Relaxed crystal structures

Ho2O3 (P-3m1), relaxed in r2SCAN:
{"group": "P-3m1", "cell": {"a": 3.629, "c": 5.78}, "sites": [["Ho", "2d", "1/3", "2/3", 0.2493], ["O", "1a", 0, 0, 0], ["O", "2d", "1/3", "2/3", 0.646]]}

Th2CO2 (P-3m1), relaxed in r2SCAN:
{"group": "P-3m1", "cell": {"a": 3.876, "c": 6.412}, "sites": [["Th", "2d", "1/3", "2/3", 0.241], ["C", "1a", 0, 0, 0], ["O", "2d", "1/3", "2/3", 0.6313]]}

Pa2CN2 (P-3m1), relaxed in r2SCAN:
{"group": "P-3m1", "cell": {"a": 3.759, "c": 6.058}, "sites": [["Pa", "2d", "1/3", "2/3", 0.2488], ["C", "1a", 0, 0, 0], ["N", "2d", "1/3", "2/3", 0.6408]]}

Ce2N2S (P-3m1), relaxed in r2SCAN:
{"group": "P-3m1", "cell": {"a": 3.901, "c": 6.749}, "sites": [["Ce", "2d", "1/3", "2/3", 0.2884], ["S", "1a", 0, 0, 0], ["N", "2d", "1/3", "2/3", 0.6283]]}

Pa2C2O (P-3m1), relaxed in r2SCAN:
{"group": "P-3m1", "cell": {"a": 3.864, "c": 5.712}, "sites": [["Pa", "2d", "1/3", "2/3", 0.2464], ["O", "1a", 0, 0, 0], ["C", "2d", "1/3", "2/3", 0.6555]]}

Sm2CF2 (P-3m1), relaxed in r2SCAN:
{"group": "P-3m1", "cell": {"a": 3.773, "c": 6.467}, "sites": [["Sm", "2d", "1/3", "2/3", 0.2173], ["C", "1a", 0, 0, 0], ["F", "2d", "1/3", "2/3", 0.6107]]}

ThZn2C2 (P-3m1), relaxed in r2SCAN:
{"group": "P-3m1", "cell": {"a": 3.714, "c": 5.967}, "sites": [["C", "2d", "1/3", "2/3", 0.2507], ["Th", "1a", 0, 0, 0], ["Zn", "2d", "1/3", "2/3", 0.6206]]}

BaZn2N2 (P-3m1), relaxed in r2SCAN:
{"group": "P-3m1", "cell": {"a": 3.594, "c": 6.555}, "sites": [["N", "2d", "1/3", "2/3", 0.2926], ["Ba", "1a", 0, 0, 0], ["Zn", "2d", "1/3", "2/3", 0.6204]]}
